Relaxed point defects in SnTeSc2 (I41/amd)

Each is one defect in a periodic cell, named by the atoms that it adds and removes. Nearby atoms may have rearranged, and its site needn't be the most stable one. Unless it was free, the lattice is the bulk crystal's, which may come from another functional.

One interstitial H atom (HSc16Sn8Te8), relaxed in r2SCAN+rVV10 with the lattice free:
33
Lattice="-5.8731 5.8678 0.0181 -5.8737 -0.0369 -11.7862 -23.4934 -0.0736 -23.573" pbc="T T T"
Sc -29.348 2.878 -29.514
Sc -26.409 -0.066 -29.423
Sc -26.408 2.873 -26.575
Sc -29.348 5.777 -26.49
Sc -20.508 -0.033 -23.666
Sn -23.474 -0.021 -23.62
Te -26.417 2.899 -23.56
Sc -23.474 2.907 -23.486
Te -20.543 -0.056 -20.652
Sc -17.6 -0.065 -20.728
Sn -23.474 2.889 -20.613
Sn -17.602 2.863 -20.59
Sc -20.569 2.876 -20.546
Te -17.601 -0.01 -17.722
Sn -20.535 2.904 -17.674
Sc -17.601 2.935 -17.702
Sc -14.667 -0.03 -17.637
Sn -14.666 -0.024 -14.753
Sc -14.667 2.91 -14.788
Sc -11.728 -0.035 -14.699
Te -17.601 2.891 -14.703
Sc -8.82 0.004 -11.88
Sn -11.728 -0.009 -11.813
Te -14.658 2.936 -11.773
Sc -11.729 2.903 -11.747
H -11.714 4.387 -10.307
Te -8.786 -0.019 -8.866
Sc -5.856 0.013 -8.892
Sc -8.76 2.912 -8.759
Te -5.855 0.019 -5.899
Sn -8.793 2.941 -5.886
Sn -2.917 0.013 -2.966
Te -5.854 2.936 -2.954
